Relaxed point defects in Te2Ti3O12 (P321)

Each is one defect in a periodic cell, named by the atoms that it adds and removes. Nearby atoms may have rearranged, and its site needn't be the most stable one. Unless it was free, the lattice is the bulk crystal's, which may come from another functional.

One O vacancy (O35Te6Ti9, charge +2), loosely relaxed in r2SCAN:
50
Lattice="-4.2929 -7.4355 0 -8.5858 0 0 0 0 -9.2855" pbc="T T T"
Ti -7.301 -2.198 -9.255
Te -4.287 -2.544 -9.221
O -9.965 -5.772 -8.283
O -7.173 -5.818 -8.335
O -8.539 -3.334 -8.276
O -2.93 -3.408 -8.185
O -5.745 -3.196 -8.155
O -4.134 -0.892 -8.2
O -1.449 -0.861 -8.167
O -4.239 -5.84 -7.959
O -7.138 -0.655 -7.845
Te -0.219 -0.074 -7.018
Ti -5.259 -0.136 -6.918
Ti -5.796 -4.672 -6.76
Ti -1.665 -2.745 -6.756
O -8.83 -1.637 -6.021
O -8.637 -6.481 -5.856
O -5.57 -6.453 -5.942
O -9.936 -4.215 -5.808
O -7.242 -4.224 -5.814
O -2.922 -1.855 -5.777
O -5.55 -1.492 -5.764
O -4.491 -3.956 -5.745
Te -8.579 -4.956 -4.655
Te -4.308 -2.442 -4.608
O -9.844 -5.856 -3.566
O -7.188 -5.584 -3.528
O -8.759 -3.434 -3.543
O -5.619 -3.231 -3.458
O -2.959 -3.228 -3.494
O -4.307 -0.909 -3.477
O -4.496 -5.793 -3.278
O -7.057 -0.633 -3.307
O -1.324 -1.011 -3.232
Ti -9.772 -7.353 -2.547
Ti -5.894 -4.747 -2.544
Ti -10.114 -2.749 -2.537
Te -8.572 -0.002 -2.415
O -11.48 -6.664 -1.214
O -5.638 -6.62 -1.228
O -8.536 -1.555 -1.175
O -8.477 -6.569 -1.112
O -10.046 -4.25 -1.063
O -7.217 -4.012 -1.068
O -4.261 -4.149 -0.968
O -2.942 -1.684 -1.007
O -5.712 -1.683 -0.913
Ti -6.901 -7.416 -0.174
Te -8.56 -4.938 -0.055
Ti -11.55 -5.261 -0.018

One O vacancy (O35Te6Ti9), loosely relaxed in r2SCAN:
50
Lattice="-4.2929 -7.4355 0 -8.5858 0 0 0 0 -9.2855" pbc="T T T"
Ti -11.614 -5.262 -9.213
Ti -7.274 -2.144 -9.174
Ti -2.437 -0.007 -9.236
O -9.964 -5.763 -8.307
O -7.187 -5.79 -8.332
O -8.523 -3.353 -8.319
O -2.922 -3.377 -8.225
O -5.726 -3.192 -8.221
O -4.082 -0.887 -8.19
O -4.27 -5.747 -7.993
O -6.989 -0.759 -8
O -1.238 -0.707 -7.996
Ti -5.308 -0.173 -6.971
Ti -5.874 -4.719 -6.789
Ti -1.647 -2.713 -6.754
Te -4.293 -7.393 -6.58
O -5.843 -6.405 -6.037
O -8.883 -1.761 -5.968
O -8.725 -6.488 -5.883
O -7.334 -4.174 -5.857
O -10.023 -4.243 -5.822
O -4.533 -3.993 -5.752
O -2.957 -1.857 -5.784
O -5.581 -1.523 -5.79
Te -8.632 -4.957 -4.698
Te -4.336 -2.474 -4.637
O -9.842 -5.873 -3.56
O -7.21 -5.578 -3.59
O -8.796 -3.443 -3.568
O -5.638 -3.257 -3.474
O -2.973 -3.204 -3.491
O -4.337 -0.936 -3.503
O -4.522 -5.839 -3.286
O -7.059 -0.627 -3.29
O -1.296 -1 -3.23
Ti -5.927 -4.783 -2.562
Ti -9.751 -7.367 -2.517
Ti -10.114 -2.735 -2.526
Te -8.556 -0.011 -2.352
O -11.467 -6.652 -1.21
O -5.639 -6.619 -1.202
O -8.538 -1.585 -1.184
O -8.473 -6.599 -1.114
O -10.027 -4.222 -1.109
O -7.189 -4.083 -1.128
O -4.229 -4.118 -1.03
O -5.668 -1.677 -0.984
O -2.85 -1.642 -0.962
Te -8.563 -4.954 -0.13
Te -4.267 -2.522 0

One O vacancy (O35Te6Ti9, charge -2), loosely relaxed in r2SCAN:
50
Lattice="-4.2929 -7.4355 0 -8.5858 0 0 0 0 -9.2855" pbc="T T T"
Ti -6.92 -7.406 -9.253
Te -8.543 -4.821 -9.255
Te -4.148 -2.532 -9.059
O -10.014 -5.895 -8.298
O -7.061 -5.786 -8.263
O -2.519 -3.431 -8.169
O -6.255 -3.31 -8.171
O -4.269 -5.802 -8.096
O -7.231 -0.803 -8.126
O -1.381 -0.815 -8.068
O -4.107 -0.637 -8.131
Te -12.859 -7.424 -6.978
Ti -9.744 -7.394 -6.829
Ti -5.907 -4.73 -6.825
Ti -1.662 -2.609 -6.646
O -5.582 -6.446 -6.054
O -8.755 -1.631 -6.064
O -11.368 -6.786 -6.047
O -4.499 -3.911 -5.879
O -8.613 -6.461 -5.781
O -9.889 -4.159 -5.792
O -7.27 -4.204 -5.771
O -5.549 -1.524 -5.801
O -2.929 -1.77 -5.69
Te -4.379 -2.456 -4.653
Te -8.595 -4.951 -4.609
O -9.846 -5.864 -3.51
O -7.178 -5.6 -3.534
O -8.798 -3.426 -3.517
O -5.633 -3.297 -3.5
O -3.01 -3.208 -3.512
O -4.396 -0.944 -3.456
O -4.492 -5.873 -3.279
O -1.346 -1.025 -3.258
O -7.067 -0.668 -3.24
Ti -9.786 -7.358 -2.453
Ti -5.867 -4.797 -2.499
Ti -1.592 -2.757 -2.48
Te -8.615 -0.058 -2.357
O -11.479 -6.718 -1.217
O -5.668 -6.647 -1.225
O -10.098 -4.26 -1.179
O -7.147 -4.045 -1.231
O -8.629 -1.687 -1.22
O -8.465 -6.457 -1.051
O -4.215 -4.199 -0.992
O -5.668 -1.588 -0.986
O -2.867 -1.649 -0.957
Ti -7.112 -2.217 -0.144
Ti -11.521 -5.253 -0.049

One O vacancy (O35Te6Ti9, charge -1, atomic moments summing to 0.9 μB), loosely relaxed in r2SCAN:
50
Lattice="-4.2929 -7.4355 0 -8.5858 0 0 0 0 -9.2855" pbc="T T T"
Ti -6.897 -7.386 -9.277
Te -8.553 -4.817 -9.214
Te -4.196 -2.51 -9.191
O -10.04 -5.883 -8.282
O -7.057 -5.796 -8.257
O -5.834 -3.235 -8.232
O -4.154 -0.803 -8.163
O -4.278 -5.851 -8.092
O -2.796 -3.396 -8.139
O -7.234 -0.885 -8.099
O -1.412 -0.844 -8.06
Te -8.574 -0.035 -6.973
Ti -5.8 -4.748 -6.795
Ti -5.47 -0.03 -6.797
Ti -1.742 -2.575 -6.654
O -11.373 -6.828 -6.05
O -8.803 -1.66 -6.051
O -5.563 -6.455 -6.038
O -9.903 -4.138 -5.852
O -8.631 -6.466 -5.819
O -7.25 -4.209 -5.85
O -4.475 -3.94 -5.774
O -5.563 -1.555 -5.749
O -2.949 -1.747 -5.639
Te -8.596 -4.927 -4.678
Te -4.379 -2.453 -4.585
O -7.195 -5.584 -3.571
O -8.784 -3.421 -3.553
O -9.84 -5.828 -3.548
O -5.656 -3.274 -3.45
O -3.002 -3.208 -3.471
O -4.382 -0.92 -3.429
O -4.504 -5.841 -3.267
O -1.329 -1.018 -3.267
O -7.05 -0.635 -3.255
Ti -9.779 -7.296 -2.48
Ti -5.911 -4.806 -2.518
Ti -10.142 -2.751 -2.491
Te -8.6 -0.042 -2.376
O -11.481 -6.703 -1.214
O -5.665 -6.646 -1.226
O -7.151 -4.041 -1.175
O -8.601 -1.669 -1.231
O -10.1 -4.228 -1.118
O -8.474 -6.45 -1.024
O -4.229 -4.154 -0.978
O -5.653 -1.603 -1.01
O -2.841 -1.631 -0.993
Ti -7.124 -2.23 -0.172
Ti -11.528 -5.267 -0.021

One O vacancy (O35Te6Ti9, charge +1, atomic moments summing to 0.8 μB), loosely relaxed in r2SCAN:
50
Lattice="-4.2929 -7.4355 0 -8.5858 0 0 0 0 -9.2855" pbc="T T T"
Te -4.324 -2.523 -9.189
O -7.134 -5.83 -8.289
O -9.958 -5.721 -8.339
O -8.526 -3.389 -8.324
O -2.971 -3.479 -8.184
O -5.773 -3.269 -8.188
O -4.199 -0.895 -8.187
O -7.069 -0.882 -8.076
O -1.44 -0.94 -8.106
Te -8.55 -0.007 -6.952
Ti -5.443 -0.061 -6.763
Ti -5.961 -4.582 -6.693
Ti -1.624 -2.669 -6.75
O -5.598 -6.331 -6.197
O -11.325 -6.737 -6.063
O -8.81 -1.585 -6.014
O -8.61 -6.451 -5.814
O -9.952 -4.157 -5.786
O -2.92 -1.861 -5.778
O -7.346 -4.076 -5.733
O -4.521 -3.988 -5.743
O -5.549 -1.558 -5.742
Te -8.65 -4.953 -4.621
Te -4.31 -2.476 -4.625
O -7.197 -5.575 -3.559
O -9.853 -5.873 -3.489
O -8.788 -3.423 -3.509
O -2.957 -3.227 -3.499
O -4.296 -0.932 -3.49
O -5.612 -3.247 -3.448
O -4.499 -5.8 -3.252
O -1.327 -0.944 -3.272
O -7.06 -0.643 -3.226
Ti -5.915 -4.766 -2.551
Ti -1.538 -2.649 -2.561
Ti -9.741 -7.418 -2.514
Te -4.291 -7.424 -2.358
O -5.648 -6.656 -1.162
O -8.605 -1.601 -1.228
O -11.52 -6.654 -1.147
O -8.467 -6.61 -1.101
O -9.98 -4.226 -1.142
O -7.193 -4.088 -1.117
O -4.276 -4.153 -0.955
O -5.696 -1.747 -0.997
O -2.935 -1.726 -0.982
Ti -11.355 -5.066 -0.227
Te -8.477 -5.003 -0.063
Ti -7.316 -2.218 -0.023
Ti -2.546 -0.089 -0.002

One O vacancy (O35Te6Ti9, charge +2), loosely relaxed in HSE06:
50
Lattice="-4.2929 -7.4355 0 -8.5858 0 0 0 0 -9.2855" pbc="T T T"
Ti -7.295 -2.214 -9.252
Te -4.281 -2.544 -9.211
O -7.184 -5.823 -8.352
O -9.963 -5.76 -8.304
O -8.531 -3.339 -8.291
O -2.928 -3.404 -8.179
O -4.14 -0.896 -8.189
O -1.463 -0.849 -8.185
O -5.736 -3.196 -8.149
O -4.219 -5.845 -7.969
O -7.141 -0.656 -7.834
Te -0.228 -0.077 -7.054
Ti -5.251 -0.139 -6.904
Ti -5.792 -4.668 -6.747
Ti -1.669 -2.745 -6.742
O -8.848 -1.625 -6.053
O -5.543 -6.443 -5.973
O -8.657 -6.472 -5.863
O -9.924 -4.206 -5.812
O -7.241 -4.241 -5.82
O -2.923 -1.88 -5.768
O -5.527 -1.482 -5.762
O -4.51 -3.948 -5.738
Te -8.581 -4.957 -4.665
Te -4.309 -2.444 -4.601
O -9.829 -5.869 -3.579
O -8.782 -3.447 -3.551
O -7.189 -5.56 -3.536
O -5.607 -3.243 -3.458
O -2.962 -3.216 -3.49
O -4.325 -0.92 -3.475
O -4.513 -5.803 -3.25
O -7.059 -0.614 -3.277
O -1.305 -1.023 -3.2
Ti -9.768 -7.348 -2.564
Ti -5.898 -4.748 -2.558
Ti -10.117 -2.754 -2.552
Te -8.573 0 -2.387
O -11.487 -6.651 -1.204
O -5.645 -6.634 -1.215
O -8.514 -1.544 -1.154
O -8.485 -6.562 -1.118
O -10.038 -4.246 -1.067
O -7.217 -4.014 -1.072
O -2.952 -1.679 -0.991
O -4.252 -4.143 -0.949
O -5.711 -1.696 -0.888
Ti -6.918 -7.414 -0.179
Te -8.557 -4.936 -0.061
Ti -11.542 -5.249 -0.022

One O vacancy (O35Te6Ti9, charge +1, atomic moments summing to 0.8 μB), loosely relaxed in HSE06:
50
Lattice="-4.2929 -7.4355 0 -8.5858 0 0 0 0 -9.2855" pbc="T T T"
Ti -11.576 -5.254 -9.249
Te -4.273 -2.531 -9.247
Ti -7.281 -2.161 -9.191
O -7.19 -5.797 -8.351
O -9.959 -5.751 -8.32
O -8.515 -3.347 -8.326
O -2.923 -3.384 -8.203
O -5.728 -3.191 -8.183
O -4.103 -0.897 -8.181
O -1.339 -0.767 -8.087
O -4.235 -5.794 -7.983
O -7.067 -0.728 -7.92
Ti -5.267 -0.168 -6.937
Ti -5.846 -4.679 -6.772
Te -0.114 -0.015 -6.833
Ti -1.661 -2.73 -6.744
O -5.757 -6.416 -6.032
O -8.87 -1.713 -6.016
O -8.708 -6.479 -5.878
O -9.974 -4.224 -5.822
O -7.297 -4.21 -5.846
O -2.943 -1.885 -5.772
O -5.543 -1.498 -5.773
O -4.54 -3.971 -5.746
Te -8.611 -4.957 -4.687
Te -4.322 -2.469 -4.614
O -9.823 -5.881 -3.57
O -7.2 -5.56 -3.576
O -8.801 -3.448 -3.569
O -5.618 -3.257 -3.463
O -2.967 -3.207 -3.486
O -4.339 -0.937 -3.489
O -4.528 -5.829 -3.256
O -7.054 -0.61 -3.264
O -1.285 -1.017 -3.198
Ti -5.922 -4.769 -2.567
Ti -9.752 -7.361 -2.54
Ti -10.113 -2.746 -2.546
Te -8.559 -0.003 -2.35
O -11.481 -6.643 -1.195
O -5.643 -6.63 -1.201
O -8.511 -1.562 -1.158
O -8.469 -6.587 -1.114
O -10.027 -4.228 -1.098
O -7.196 -4.054 -1.112
O -4.232 -4.125 -0.981
O -2.9 -1.651 -0.964
O -5.686 -1.68 -0.923
Te -8.557 -4.945 -0.119
Ti -6.821 -7.419 -0.05

One O vacancy (O35Te6Ti9), loosely relaxed in HSE06:
50
Lattice="-4.2929 -7.4355 0 -8.5858 0 0 0 0 -9.2855" pbc="T T T"
Te -4.258 -2.524 -9.278
Ti -6.745 -7.433 -9.243
Ti -11.611 -5.251 -9.211
Ti -7.26 -2.146 -9.161
O -7.196 -5.79 -8.352
O -9.961 -5.746 -8.327
O -8.508 -3.356 -8.335
O -2.913 -3.369 -8.22
O -5.713 -3.193 -8.218
O -4.081 -0.896 -8.182
O -4.252 -5.739 -8
O -6.979 -0.776 -7.99
O -1.253 -0.692 -8.021
Ti -5.294 -0.19 -6.967
Ti -5.876 -4.709 -6.784
Ti -1.654 -2.72 -6.734
Te -4.323 -7.396 -6.629
O -5.833 -6.387 -6.062
O -8.908 -1.748 -5.994
O -8.751 -6.485 -5.892
O -7.335 -4.189 -5.859
O -10.016 -4.24 -5.819
O -2.961 -1.88 -5.772
O -5.559 -1.515 -5.787
O -4.554 -3.985 -5.746
Te -8.634 -4.964 -4.708
Te -4.336 -2.479 -4.625
O -9.827 -5.889 -3.57
O -7.211 -5.565 -3.601
O -8.815 -3.459 -3.577
O -5.629 -3.267 -3.47
O -2.974 -3.197 -3.485
O -4.354 -0.946 -3.497
O -4.543 -5.85 -3.257
O -7.057 -0.607 -3.261
O -1.273 -1.014 -3.201
Ti -5.939 -4.784 -2.574
Ti -9.75 -7.364 -2.525
Ti -10.112 -2.742 -2.541
Te -8.554 -0.01 -2.322
O -11.476 -6.638 -1.198
O -5.644 -6.632 -1.192
O -8.513 -1.574 -1.163
O -8.481 -6.59 -1.119
O -10.02 -4.212 -1.116
O -7.185 -4.091 -1.136
O -4.216 -4.11 -1.015
O -5.66 -1.683 -0.963
O -2.856 -1.635 -0.948
Te -8.564 -4.946 -0.141
